Relaxed point defects in InAsZnSe (Pmn21)

Each is one defect in a periodic cell, named by the atoms that it adds and removes. Nearby atoms may have rearranged, and its site needn't be the most stable one. Unless it was free, the lattice is the bulk crystal's, which may come from another functional.

One interstitial As atom (As13In12Se12Zn12, charge -1), relaxed in r2SCAN:
49
Lattice="0 8.346 -5.8656 0 8.346 5.8656 12.5637 0 0" pbc="T T T"
As 2.117 9.497 -4.254
As 6.293 9.419 -4.223
As 10.479 9.472 -4.208
In 6.325 7.145 -2.873
In 2.083 7.27 -2.904
Zn 6.312 11.449 -2.896
Zn 10.497 11.501 -2.87
In 10.493 7.262 -2.829
Zn 2.109 11.462 -2.848
Se 7.864 4.082 -2.67
Se 4.198 11.521 -1.516
Se 0.02 11.583 -1.48
Se 8.388 11.575 -1.475
Se 0.227 3.244 -1.425
Se 4.144 3.16 -1.429
As 4.182 7.032 -1.4
As 0.035 7.126 -1.318
As 8.404 7.156 -1.268
As 9.158 3.179 -0.909
Zn 3.965 13.568 -0.15
In 4.184 9.25 -0.059
In 12.528 9.366 0.019
Zn 0.007 13.566 0.022
In 4.215 0.941 0.092
In 0.007 1.049 0.112
In 8.362 0.95 0.078
Zn 4.226 5.131 0.09
Zn 0.079 5.185 0.131
In 8.405 9.396 0.068
Zn 8.352 13.451 0.15
Zn 8.53 5.209 0.226
Se 6.016 13.57 1.142
Se 2.065 13.429 1.425
Se 10.576 13.458 1.438
Se 2.156 5.092 1.51
Se 6.323 5.072 1.464
As 6.228 9.427 1.495
As 2.102 9.569 1.465
Se 10.637 5.216 1.627
As 10.494 9.577 1.618
Zn 5.827 11.468 2.684
In 2.057 7.403 2.879
In 6.315 7.279 2.994
Zn 2.168 11.467 2.972
In 10.512 7.414 3.085
Zn 10.709 11.51 3.067
As 4.128 7.208 4.395
As 0.071 7.23 4.538
As 8.396 7.09 4.556

One interstitial As atom (As13In12Se12Zn12, charge -3), relaxed in r2SCAN:
49
Lattice="0 8.346 -5.8656 0 8.346 5.8656 12.5637 0 0" pbc="T T T"
As 2.095 9.744 -4.54
As 6.259 9.685 -4.201
As 10.5 9.687 -4.208
In 2.099 7.556 -3.204
Zn 10.339 11.826 -2.964
In 6.326 7.373 -2.916
In 10.425 7.375 -2.92
Zn 2.094 11.538 -2.875
Zn 6.428 11.821 -2.942
Se 0.058 3.221 -1.662
Se 4.133 3.221 -1.664
As 0.107 7.273 -1.612
As 4.084 7.271 -1.6
Se 8.376 3.223 -1.518
Se 4.229 11.61 -1.509
Se 12.53 11.606 -1.51
As 8.377 7.093 -1.335
Se 8.385 11.264 -1.048
Zn 0.387 5.282 -0.307
Zn 3.804 5.275 -0.297
In 4.302 1.086 -0.038
In 12.458 1.077 -0.045
In 4.269 9.347 -0.021
In 12.477 9.34 -0.023
Zn 0.026 13.538 0.048
Zn 8.374 13.461 0.043
Zn 8.396 5.136 0.114
Zn 4.164 13.537 0.053
In 8.378 1.135 0.192
In 8.374 9.139 0.326
Se 11.059 5.197 1.022
Se 5.68 5.192 1.056
Se 2.089 5.165 1.447
As 2.091 9.463 1.42
Se 2.093 13.477 1.431
Se 6.258 13.452 1.469
Se 10.492 13.453 1.464
As 6.207 9.315 1.722
As 10.54 9.31 1.722
As 8.378 4.921 2.475
Zn 2.094 11.403 2.821
Zn 6.313 11.436 2.919
Zn 10.443 11.438 2.914
In 10.334 6.945 2.955
In 6.383 6.952 2.959
In 2.087 7.348 2.984
As 4.217 7.16 4.508
As 12.511 7.153 4.492
As 8.363 7.288 4.74

One interstitial As atom (As13In12Se12Zn12, charge +2, atomic moments summing to 0.5 μB), relaxed in r2SCAN:
49
Lattice="0 8.346 -5.8656 0 8.346 5.8656 12.5637 0 0" pbc="T T T"
As 10.47 9.546 -4.382
As 2.103 9.578 -4.37
As 6.273 9.578 -4.385
In 2.224 7.345 -3.073
In 10.473 7.282 -3.15
In 6.146 7.352 -3.08
Zn 10.472 11.429 -2.869
Zn 2.123 11.512 -2.915
Zn 6.264 11.511 -2.931
Se 0.004 3.218 -1.534
Se 8.373 3.22 -1.532
Se 4.185 3.253 -1.529
As 8.276 7.111 -1.453
Se 0.021 11.593 -1.546
Se 4.196 11.579 -1.534
Se 8.357 11.588 -1.546
As 0.098 7.113 -1.449
As 4.189 7.151 -1.379
As 10.463 7.712 -0.29
In 4.183 1.031 -0.057
In 0.015 1.009 -0.021
In 8.368 1.004 -0.026
Zn 4.185 5.158 0.025
In 4.189 9.385 -0.03
In 0.176 9.488 0.007
In 8.198 9.488 0.01
Zn 0.027 13.523 0.007
Zn 4.188 13.512 0.005
Zn 8.356 13.519 0.005
Zn 0.01 5.124 0.05
Zn 8.365 5.125 0.052
Se 2.103 5.099 1.407
Se 6.27 5.105 1.402
Se 2.097 13.436 1.4
Se 6.28 13.435 1.401
Se 10.473 13.37 1.361
Se 10.471 5.03 1.469
As 2.17 9.526 1.6
As 6.205 9.527 1.603
As 10.472 9.528 1.576
In 2.108 7.279 2.936
In 6.26 7.28 2.938
In 10.47 7.261 3.025
Zn 2.105 11.529 2.968
Zn 6.268 11.53 2.972
Zn 10.468 11.593 3.045
As 0.029 7.145 4.479
As 4.184 7.141 4.477
As 8.343 7.141 4.474

One interstitial As atom (As13In12Se12Zn12, charge -2, atomic moments summing to 0.6 μB), loosely relaxed in r2SCAN:
49
Lattice="0 8.346 -5.8656 0 8.346 5.8656 12.5637 0 0" pbc="T T T"
As 2.065 9.707 -4.4
As 10.481 9.647 -4.274
As 6.264 9.683 -4.259
In 2.097 7.464 -3.114
In 6.29 7.396 -2.983
In 10.46 7.37 -2.987
Zn 6.535 11.722 -2.912
Zn 10.272 11.682 -2.92
Zn 2.081 11.574 -2.836
Se 8.387 3.135 -1.628
Se 0.034 3.2 -1.644
Se 4.166 3.242 -1.612
As 0.057 7.228 -1.556
As 8.376 7.14 -1.456
As 4.137 7.246 -1.544
Se 4.219 11.597 -1.483
Se 12.529 11.57 -1.465
Se 8.377 11.366 -1.157
Zn 0.313 5.23 -0.274
Zn 8.455 5.109 -0.189
Zn 3.975 5.266 -0.21
In 4.205 1.123 0.032
In 12.515 1.062 -0.015
In 12.549 9.332 -0.011
In 4.205 9.364 -0.022
Zn 0.016 13.54 0.028
Zn 4.155 13.536 0.041
In 8.365 1.078 0.126
Zn 8.369 13.496 0.073
In 8.374 9.162 0.214
Se 2.124 5.145 1.393
Se 11.238 5.096 1.413
Se 10.484 13.445 1.44
Se 2.082 13.464 1.428
Se 6.255 13.471 1.442
Se 5.634 5.226 1.49
As 2.099 9.46 1.495
As 10.524 9.337 1.623
As 6.223 9.411 1.621
As 8.436 4.963 2.112
In 10.34 7.058 2.937
Zn 2.1 11.439 2.858
Zn 10.473 11.42 2.857
Zn 6.282 11.469 2.886
In 2.055 7.303 2.983
In 6.252 7.22 3.053
As 12.496 7.174 4.506
As 4.128 7.221 4.585
As 8.337 7.221 4.654

One interstitial In atom (As12In13Se12Zn12, charge +3), loosely relaxed in r2SCAN:
49
Lattice="0 8.346 -5.8656 0 8.346 5.8656 12.5637 0 0" pbc="T T T"
As 10.457 9.586 -4.396
As 2.099 9.571 -4.332
As 6.249 9.57 -4.331
In 2.231 7.33 -3.05
In 6.103 7.329 -3.052
In 10.457 7.321 -3.141
Zn 2.112 11.527 -2.916
Zn 6.224 11.524 -2.915
Zn 10.462 11.352 -2.762
Se 0.002 3.202 -1.567
Se 8.34 3.198 -1.57
Se 8.337 11.637 -1.555
Se 4.167 3.236 -1.525
As 0.017 7.191 -1.45
As 8.323 7.189 -1.457
Se 0.011 11.641 -1.543
Se 4.169 11.608 -1.526
As 4.169 7.146 -1.345
In 0.03 1.035 0.005
In 4.175 1.03 -0.038
In 8.321 1.034 0.008
Zn 0.1 5.091 -0.027
Zn 4.173 5.132 0.023
Zn 8.221 5.096 -0.043
In 4.174 9.41 -0.044
In 0.148 9.514 -0.016
In 8.202 9.516 -0.021
Zn 0.007 13.542 0.045
Zn 4.175 13.533 0.011
Zn 8.326 13.535 0.038
In 10.448 7.271 0.078
Se 10.449 5.03 1.433
Se 2.097 5.108 1.401
Se 6.244 5.109 1.406
Se 2.088 13.446 1.411
Se 6.258 13.443 1.417
Se 10.449 13.394 1.37
As 10.458 9.524 1.5
As 2.146 9.539 1.565
As 6.205 9.536 1.562
In 2.119 7.308 2.905
In 6.228 7.311 2.909
Zn 2.113 11.522 2.949
Zn 6.225 11.513 2.953
Zn 10.454 11.594 3.038
In 10.456 7.344 3.222
As 0.079 7.165 4.51
As 4.173 7.154 4.473
As 8.269 7.164 4.511

One interstitial In atom (As12In13Se12Zn12, charge +1), relaxed in r2SCAN:
49
Lattice="0 8.346 -5.8656 0 8.346 5.8656 12.5637 0 0" pbc="T T T"
As 6.247 9.509 -4.37
As 10.498 9.511 -4.368
As 2.093 9.611 -4.336
In 2.082 7.383 -2.996
In 6.247 7.318 -2.925
In 10.502 7.322 -2.933
Zn 2.09 11.55 -2.897
Zn 5.931 11.534 -2.94
Zn 10.751 11.508 -2.862
Se 8.383 3.165 -1.672
Se 0.019 3.264 -1.548
Se 4.17 3.28 -1.545
As 0.032 7.176 -1.431
As 4.139 7.198 -1.442
As 8.377 7.221 -1.441
Se 8.402 11.537 -1.415
Se 0.098 11.597 -1.42
Se 4.088 11.607 -1.423
Zn 8.439 5.211 -0.201
In 8.379 0.835 -0.144
In 0.043 1.067 -0.04
In 4.138 1.079 -0.046
Zn 0.103 5.213 -0.027
Zn 4.054 5.246 -0.029
In 0.036 9.324 0.019
In 4.165 9.337 0.021
In 8.385 9.337 0.085
Zn 8.38 13.516 0.061
Zn 0.005 13.585 0.076
Zn 4.179 13.596 0.076
Se 2.079 5.133 1.439
Se 6.063 5.226 1.374
Se 10.682 5.202 1.405
Se 2.093 13.486 1.429
Se 6.279 13.483 1.412
Se 10.473 13.482 1.416
As 6.255 9.537 1.531
As 10.514 9.533 1.529
In 8.357 3.268 1.602
As 2.098 9.533 1.561
In 6.206 7.356 2.937
In 10.547 7.358 2.939
Zn 2.095 11.525 2.934
Zn 6.23 11.52 2.906
Zn 10.531 11.514 2.904
In 2.097 7.333 2.951
As 8.377 7.017 4.349
As 0.027 7.178 4.506
As 4.166 7.187 4.507

One interstitial In atom (As12In13Se12Zn12, charge +2, atomic moments summing to 0.7 μB), relaxed in r2SCAN:
49
Lattice="0 8.346 -5.8656 0 8.346 5.8656 12.5637 0 0" pbc="T T T"
As 2.107 9.575 -4.357
As 6.238 9.576 -4.367
As 10.454 9.555 -4.384
In 2.209 7.33 -3.062
In 6.128 7.337 -3.067
In 10.453 7.309 -3.105
Zn 2.101 11.517 -2.924
Zn 6.24 11.506 -2.921
Zn 10.46 11.343 -2.767
Se 0.005 3.232 -1.544
Se 8.339 3.229 -1.545
Se 4.164 3.262 -1.542
As 0.066 7.188 -1.487
As 8.271 7.186 -1.491
Se 0.013 11.615 -1.525
Se 4.17 11.585 -1.544
Se 8.333 11.614 -1.531
As 4.172 7.156 -1.38
In 4.17 1.049 -0.063
In 0.019 1.045 0.005
In 8.33 1.041 0.003
Zn 0.089 5.13 -0.003
Zn 8.238 5.13 -0.013
Zn 4.179 5.163 0.013
In 4.171 9.391 -0.041
In 0.113 9.475 0.004
In 8.233 9.478 0.002
Zn 0.007 13.541 0.038
Zn 4.184 13.512 -0.011
Zn 8.334 13.539 0.033
In 10.448 7.241 0.078
Se 2.107 5.117 1.412
Se 6.239 5.114 1.423
Se 2.102 13.441 1.381
Se 6.253 13.436 1.395
Se 10.454 13.409 1.371
Se 10.45 4.963 1.515
As 2.137 9.54 1.567
As 6.208 9.541 1.564
As 10.456 9.573 1.564
In 2.111 7.316 2.918
In 6.23 7.32 2.918
Zn 2.099 11.534 2.94
Zn 6.237 11.524 2.952
Zn 10.453 11.591 3.034
In 10.455 7.333 3.172
As 0.061 7.17 4.509
As 4.171 7.155 4.476
As 8.283 7.169 4.505

Se in place of one In atom (As12In11Se13Zn12, charge +1), relaxed in r2SCAN:
48
Lattice="0 8.346 -5.8656 0 8.346 5.8656 12.5637 0 0" pbc="T T T"
As 6.284 9.52 -4.358
As 2.045 9.418 -4.325
As 10.529 9.419 -4.337
In 6.282 7.287 -2.983
Zn 2.031 11.521 -2.976
Zn 10.534 11.517 -2.979
In 2.08 7.198 -2.888
In 10.492 7.202 -2.894
Zn 6.285 11.497 -2.946
Se 12.557 3.506 -1.693
Se 4.151 11.532 -1.606
Se 8.412 11.526 -1.605
Se 4.177 3.253 -1.521
Se 8.386 3.252 -1.525
Se -0.001 11.618 -1.544
As 0.002 7.223 -1.362
As 4.206 7.156 -1.415
As 8.363 7.156 -1.422
In 4.19 1.016 -0.074
In 8.375 1.011 -0.08
Zn 4.202 13.487 -0.052
Zn 8.344 13.484 -0.054
Zn 4.18 5.2 0.03
Zn 8.383 5.2 0.026
Zn 12.56 5.227 0.01
In 0 9.423 0.014
In 4.17 9.364 -0.016
In 8.386 9.357 -0.015
Se 0.01 0.953 0.065
Zn 12.561 13.469 0.112
Se 6.283 5.109 1.397
Se 2.064 5.156 1.429
Se 10.496 5.158 1.432
Se 2.14 13.441 1.362
Se 6.275 13.416 1.368
Se 10.414 13.446 1.355
As 2.091 9.565 1.54
As 6.277 9.555 1.492
As 10.467 9.566 1.535
In 6.272 7.341 2.863
Zn 10.476 11.546 2.942
In 2.096 7.381 2.962
In 10.452 7.388 2.961
Zn 2.084 11.541 2.952
Zn 6.282 11.497 2.952
As 4.206 7.14 4.438
As 8.34 7.135 4.433
As 12.555 7.143 4.6

Se in place of one In atom (As12In11Se13Zn12, charge +2, atomic moments summing to 0.6 μB), relaxed in r2SCAN:
48
Lattice="0 8.346 -5.8656 0 8.346 5.8656 12.5637 0 0" pbc="T T T"
As 2.035 9.462 -4.363
As 10.539 9.453 -4.364
As 6.283 9.52 -4.349
In 6.282 7.277 -2.992
Zn 6.283 11.509 -2.956
Zn 10.535 11.546 -2.96
Zn 2.029 11.553 -2.96
In 2.091 7.218 -2.918
In 10.473 7.211 -2.917
Se 0 3.469 -1.617
Se 4.154 11.527 -1.61
Se 8.408 11.529 -1.61
Se 4.183 3.255 -1.521
Se 8.382 3.255 -1.519
Se 0 11.617 -1.533
As 0.001 7.193 -1.405
As 4.202 7.169 -1.428
As 8.363 7.166 -1.43
In 4.215 1.014 -0.096
In 8.352 1.011 -0.095
Zn 4.183 5.205 0.016
Zn 8.38 5.205 0.019
In 4.186 9.368 -0.018
In 8.371 9.366 -0.021
In 12.558 9.395 0.023
Zn 4.196 13.466 -0.044
Zn 8.35 13.472 -0.046
Se 0.003 0.943 0.052
Zn 12.562 5.249 0.068
Zn 12.559 13.469 0.128
Se 6.281 5.115 1.382
Se 2.072 5.172 1.432
Se 10.491 5.168 1.435
Se 2.121 13.429 1.383
Se 6.277 13.411 1.361
Se 10.432 13.427 1.379
As 6.279 9.548 1.505
As 2.092 9.557 1.529
As 10.462 9.559 1.531
In 6.274 7.328 2.865
Zn 6.283 11.5 2.944
In 2.127 7.391 2.96
In 10.426 7.39 2.958
Zn 2.106 11.512 2.958
Zn 10.458 11.516 2.96
As 8.34 7.124 4.445
As 4.212 7.123 4.451
As 12.558 7.158 4.589

As in place of one Zn atom (As13In12Se12Zn11, charge +3), loosely relaxed in r2SCAN:
48
Lattice="0 8.346 -5.8656 0 8.346 5.8656 12.5637 0 0" pbc="T T T"
As 6.278 9.513 -4.352
As 2.103 9.5 -4.327
As 10.44 9.505 -4.329
In 2.226 7.257 -2.981
In 6.286 7.313 -2.961
In 10.343 7.259 -2.984
Zn 2.062 11.435 -2.89
Zn 10.493 11.427 -2.872
Zn 6.284 11.481 -2.943
Se 4.17 11.599 -1.585
Se 8.38 11.594 -1.577
Se 4.208 3.215 -1.514
Se 8.36 3.205 -1.523
Se 0.013 3.274 -1.545
As 0.004 7.214 -1.468
Se 0.003 11.563 -1.523
As 4.22 7.18 -1.372
As 8.349 7.168 -1.371
Zn 4.274 5.171 -0.058
Zn 8.291 5.159 -0.056
As 12.556 5.215 -0.052
In 4.205 0.971 -0.029
In 8.351 0.965 -0.04
In 4.21 9.424 -0.04
In 8.364 9.412 -0.036
Zn 4.226 13.513 -0.019
Zn 8.335 13.505 -0.01
Zn 12.561 13.52 0.007
In 12.556 0.929 0.077
In 0.007 9.435 0.099
Se 2.026 5.133 1.37
Se 6.282 5.093 1.406
Se 10.505 5.111 1.395
Se 10.455 13.449 1.364
Se 2.111 13.46 1.357
Se 6.278 13.454 1.398
As 2.126 9.569 1.538
As 6.285 9.574 1.497
As 10.446 9.561 1.536
In 6.273 7.349 2.841
Zn 6.281 11.518 2.931
Zn 2.235 11.569 2.897
Zn 10.357 11.553 2.914
In 2.089 7.417 2.98
In 10.455 7.396 2.961
As 4.216 7.126 4.419
As 8.331 7.115 4.419
As 12.55 7.144 4.453

As in place of one Zn atom (As13In12Se12Zn11, charge +2, atomic moments summing to 0.7 μB), relaxed in r2SCAN:
48
Lattice="0 8.346 -5.8656 0 8.346 5.8656 12.5637 0 0" pbc="T T T"
As 2.095 9.517 -4.338
As 6.278 9.537 -4.35
As 10.458 9.518 -4.338
In 2.192 7.276 -2.988
In 6.284 7.323 -2.981
In 10.378 7.274 -2.984
Zn 2.094 11.461 -2.899
Zn 6.284 11.49 -2.921
Zn 10.468 11.461 -2.899
Se 0.006 3.229 -1.605
Se 4.183 11.585 -1.554
Se 8.377 11.585 -1.55
Se 4.208 3.223 -1.528
Se 8.36 3.223 -1.53
As 0.005 7.175 -1.457
Se -0.001 11.557 -1.543
As 4.217 7.167 -1.405
As 8.349 7.164 -1.401
In 4.2 0.998 -0.02
In 8.356 1 -0.022
In 12.559 0.958 0.031
As 0 5.17 -0.004
Zn 4.278 5.18 -0.046
Zn 8.278 5.177 -0.04
In 4.211 9.387 -0.035
In 8.361 9.385 -0.033
Zn 4.208 13.521 -0.014
Zn 8.344 13.521 -0.01
Zn 12.562 13.514 -0.011
In 0.005 9.402 0.065
Se 2.187 5.136 1.426
Se 6.275 5.1 1.418
Se 10.357 5.133 1.439
Se 2.1 13.455 1.362
Se 6.276 13.451 1.391
Se 10.462 13.452 1.361
As 2.123 9.552 1.522
As 6.284 9.552 1.506
As 10.449 9.55 1.523
In 6.274 7.342 2.882
Zn 2.204 11.546 2.897
Zn 6.283 11.511 2.926
Zn 10.373 11.543 2.902
In 2.104 7.393 2.967
In 10.44 7.387 2.962
As 4.207 7.146 4.444
As 8.34 7.146 4.447
As 12.554 7.144 4.438

Zn in place of one Se atom (As12In12Se11Zn13, charge +2), relaxed in r2SCAN:
48
Lattice="0 8.346 -5.8656 0 8.346 5.8656 12.5637 0 0" pbc="T T T"
As 2.1 9.477 -4.36
As 6.288 9.548 -4.336
As 10.479 9.481 -4.345
Zn 2.511 11.48 -3.154
Zn 10.055 11.494 -3.162
In 6.274 7.322 -2.979
In 2.119 7.303 -2.91
In 10.431 7.305 -2.897
Zn 6.283 11.519 -2.936
Zn -0.001 11.674 -1.753
Se 0.003 3.216 -1.538
Se 4.188 3.234 -1.536
Se 8.38 3.23 -1.535
Se 4.246 11.584 -1.488
Se 8.324 11.593 -1.494
As 4.21 7.141 -1.413
As 8.335 7.141 -1.411
As 12.56 7.095 -1.425
In 0.001 1.031 -0.023
In 4.227 1.028 -0.029
In 8.358 1.029 -0.021
Zn 0 5.127 0.014
Zn 4.208 5.173 -0.008
Zn 8.323 5.171 -0.01
In 4.227 9.33 -0.022
In 8.341 9.336 -0.03
Zn 4.2 13.559 0.022
Zn 8.365 13.565 0.023
In 0.003 9.117 0.16
Zn 0 13.815 0.215
Se 2.092 5.127 1.405
Se 6.27 5.112 1.405
Se 10.459 5.134 1.391
Se 2.102 13.439 1.411
Se 10.463 13.446 1.416
Se 6.284 13.454 1.4
As 6.286 9.541 1.531
As 2.134 9.561 1.513
As 10.432 9.568 1.507
In 2.152 7.344 2.931
In 6.291 7.329 2.905
In 10.43 7.349 2.927
Zn 6.284 11.511 2.941
Zn 2.096 11.501 2.974
Zn 10.476 11.505 2.974
As 0.008 7.173 4.398
As 4.218 7.162 4.463
As 8.365 7.168 4.464

Zn in place of one Se atom (As12In12Se11Zn13, charge -2), loosely relaxed in r2SCAN:
48
Lattice="0 8.346 -5.8656 0 8.346 5.8656 12.5637 0 0" pbc="T T T"
As 6.29 9.507 -4.402
As 2.123 9.602 -4.294
As 10.466 9.608 -4.276
In 2.076 7.317 -2.975
In 10.501 7.314 -2.973
Zn 6.306 11.476 -2.991
In 6.297 7.351 -2.905
Zn 2.187 11.445 -2.612
Zn 10.462 11.406 -2.498
Zn 0.084 12.036 -1.716
Se 4.162 3.216 -1.573
Se 8.399 3.215 -1.562
Se 12.562 3.304 -1.581
Se 4.358 11.556 -1.485
Se 8.243 11.558 -1.464
As 0.008 7.07 -1.426
As 4.18 7.182 -1.419
As 8.408 7.182 -1.399
In 12.495 9.627 -0.711
In 4.149 0.991 -0.031
In 8.435 1.004 -0.014
In 0.006 1.168 0.019
Zn 4.154 5.188 -0.032
Zn 8.445 5.182 -0.012
In 4.141 9.363 0.049
Zn 4.171 13.546 -0.025
Zn 8.35 13.543 0.001
Zn 12.503 13.74 -0.038
Zn 0.003 5.16 0.064
In 8.402 9.358 0.081
As 1.9 9.548 1.33
Se 2.064 13.477 1.345
Se 2.13 5.066 1.424
Se 6.296 5.098 1.357
As 10.631 9.507 1.382
Se 6.266 13.49 1.418
Se 10.443 13.46 1.378
Se 10.474 5.026 1.472
As 6.264 9.498 1.555
In 10.504 7.341 2.849
In 2.034 7.375 2.809
Zn 2.077 11.444 2.834
In 6.277 7.286 2.944
Zn 10.479 11.424 2.854
Zn 6.279 11.496 2.935
As 4.129 7.155 4.391
As 8.41 7.153 4.424
As 12.561 7.344 4.455

Zn in place of one Se atom (As12In12Se11Zn13, charge -4), loosely relaxed in r2SCAN:
48
Lattice="0 8.346 -5.8656 0 8.346 5.8656 12.5637 0 0" pbc="T T T"
As 1.971 9.525 -4.465
As 10.574 9.548 -4.462
As 6.284 9.534 -4.39
In 2.037 7.424 -2.917
In 6.289 7.387 -2.916
In 10.543 7.436 -2.927
Zn 1.997 11.398 -2.856
Zn 6.283 11.458 -2.876
Zn 10.57 11.395 -2.826
Zn 0.008 12.262 -1.919
Se 0 3.442 -1.558
Se 4.225 3.192 -1.504
Se 8.346 3.206 -1.514
Se 4.22 11.521 -1.513
Se 8.335 11.558 -1.5
As 4.19 7.236 -1.412
As 8.391 7.243 -1.415
As 0.007 7.48 -1.289
In 12.543 0.812 -0.483
In 12.547 10.16 -0.41
Zn 4.194 5.228 -0.058
Zn 8.378 5.236 -0.056
Zn 12.561 5.37 -0.054
In 4.127 0.956 0.027
In 8.432 0.967 0.013
Zn 4.185 13.496 0
Zn 8.376 13.529 0.01
In 4.101 9.371 0.122
In 8.469 9.388 0.11
Zn 0.035 12.887 0.424
Se 2.163 5.079 1.285
Se 10.408 5.09 1.297
Se 6.285 5.085 1.382
Se 6.276 13.469 1.448
As 1.929 9.462 1.547
As 6.289 9.502 1.549
Se 10.366 13.5 1.533
As 10.63 9.492 1.551
Se 2.22 13.471 1.559
In 1.983 7.201 2.933
In 10.577 7.225 2.932
In 6.272 7.279 2.939
Zn 2.103 11.418 2.977
Zn 6.284 11.47 2.958
Zn 10.465 11.464 2.964
As 4.161 7.117 4.436
As 8.389 7.133 4.425
As 12.556 6.441 4.483

Zn in place of one Se atom (As12In12Se11Zn13, charge +1, atomic moments summing to 0.5 μB), loosely relaxed in r2SCAN:
48
Lattice="0 8.346 -5.8656 0 8.346 5.8656 12.5637 0 0" pbc="T T T"
As 2.086 9.459 -4.344
As 6.282 9.536 -4.333
As 10.491 9.507 -4.306
Zn 2.523 11.458 -3.145
Zn 10.116 11.541 -3.108
In 2.079 7.251 -2.921
In 6.272 7.32 -2.945
In 10.475 7.29 -2.89
Zn 6.284 11.507 -2.931
Se 0.001 3.233 -1.55
Zn 12.457 11.663 -1.559
Se 4.179 3.225 -1.531
Se 8.391 3.22 -1.532
Se 4.252 11.569 -1.47
Se 8.324 11.591 -1.487
As 0.005 7.068 -1.386
As 4.185 7.144 -1.411
As 8.355 7.161 -1.406
In 0.063 9.355 -0.144
In 4.206 1.013 -0.017
In 8.376 1.027 0.004
In 12.557 1.072 -0.028
Zn 12.561 5.113 0.027
Zn 4.196 5.175 -0.005
Zn 8.326 5.18 -0.02
In 4.2 9.319 0.028
In 8.396 9.344 0.02
Zn 4.19 13.557 0.031
Zn 8.363 13.571 0.022
Zn 12.512 13.721 0.07
Se 2.09 5.11 1.424
Se 6.271 5.113 1.412
Se 10.445 5.148 1.383
Se 2.065 13.42 1.366
Se 6.281 13.452 1.415
Se 10.451 13.453 1.411
As 2.085 9.526 1.507
As 6.298 9.529 1.536
As 10.54 9.549 1.459
In 2.116 7.345 2.93
In 6.3 7.329 2.936
In 10.47 7.376 2.898
Zn 2.1 11.481 2.936
Zn 10.471 11.473 2.93
Zn 6.286 11.492 2.956
As 0 7.225 4.426
As 4.201 7.154 4.458
As 8.402 7.178 4.46

Zn in place of one Se atom (As12In12Se11Zn13, charge -1, atomic moments summing to 0.5 μB), loosely relaxed in r2SCAN:
48
Lattice="0 8.346 -5.8656 0 8.346 5.8656 12.5637 0 0" pbc="T T T"
As 6.299 9.517 -4.382
As 10.471 9.494 -4.333
As 2.109 9.639 -4.288
In 10.495 7.227 -2.999
Zn 6.34 11.492 -2.975
In 6.323 7.341 -2.912
In 2.078 7.385 -2.918
Zn 2.288 11.653 -2.859
Zn 10.504 11.175 -2.547
Zn 0.208 11.899 -1.661
Se 4.16 3.235 -1.572
Se 0.004 3.29 -1.572
Se 8.389 3.226 -1.546
Se 8.316 11.524 -1.474
Se 4.342 11.629 -1.521
As 8.425 7.127 -1.384
As 12.542 7.091 -1.412
As 4.205 7.223 -1.421
In 12.205 9.55 -0.514
Zn 4.205 5.22 -0.062
In 4.161 1.026 -0.011
In 8.4 1.001 -0.037
In 0.025 1.141 -0.001
In 4.098 9.423 0.008
Zn 8.375 13.516 -0.004
Zn 4.18 13.604 -0.026
Zn 0.085 13.718 -0.033
Zn 8.464 5.147 0.054
Zn 12.537 5.16 0.054
In 8.325 9.318 0.07
Se 2.148 5.18 1.345
As 1.837 9.637 1.265
Se 10.498 13.401 1.329
Se 6.304 5.111 1.369
Se 2.114 13.539 1.4
Se 6.283 13.491 1.4
As 6.204 9.521 1.544
As 10.474 9.464 1.509
Se 10.534 4.931 1.559
In 2.02 7.464 2.766
Zn 2.076 11.484 2.833
In 6.249 7.307 2.933
In 10.482 7.257 2.904
Zn 6.274 11.512 2.931
Zn 10.474 11.45 2.899
As 8.371 7.133 4.433
As 4.097 7.212 4.381
As 0.018 7.318 4.437

Zn in place of one Se atom (As12In12Se11Zn13, charge -3, atomic moments summing to 0.5 μB), loosely relaxed in r2SCAN:
48
Lattice="0 8.346 -5.8656 0 8.346 5.8656 12.5637 0 0" pbc="T T T"
As 2.026 9.464 -4.461
As 6.275 9.537 -4.379
As 10.541 9.556 -4.412
Zn 10.488 11.584 -3.031
In 2.036 7.357 -2.919
In 6.274 7.371 -2.938
In 10.543 7.445 -2.86
Zn 1.94 11.335 -2.899
Zn 6.274 11.465 -2.866
Zn 12.512 12.223 -1.911
Se 4.237 3.195 -1.502
Se 8.353 3.207 -1.51
Se 0.004 3.355 -1.532
Se 4.182 11.507 -1.525
Se 8.373 11.576 -1.529
As 4.185 7.2 -1.417
As 8.363 7.25 -1.418
As 0.034 7.475 -1.267
In 12.549 0.818 -0.325
In 0.194 10.132 -0.271
Zn 8.314 5.24 -0.073
Zn 0.037 5.344 -0.076
In 4.159 0.944 -0.013
In 8.415 0.975 0.018
Zn 4.194 5.209 -0.042
Zn 4.179 13.472 0.012
Zn 8.377 13.535 0.006
In 4.15 9.348 0.092
In 8.484 9.401 0.086
Zn 12.469 12.938 0.393
Se 10.387 5.17 1.224
Se 2.151 5.038 1.314
Se 6.271 5.084 1.399
Se 6.278 13.457 1.437
As 6.316 9.51 1.538
As 10.661 9.53 1.508
Se 2.165 13.43 1.519
As 2.04 9.447 1.61
Se 10.34 13.523 1.571
In 1.997 7.167 2.938
In 6.282 7.293 2.932
In 10.556 7.274 2.89
Zn 2.122 11.432 3
Zn 6.29 11.471 2.955
Zn 10.461 11.462 2.967
As 4.172 7.089 4.432
As 8.403 7.145 4.424
As 12.52 6.563 4.49
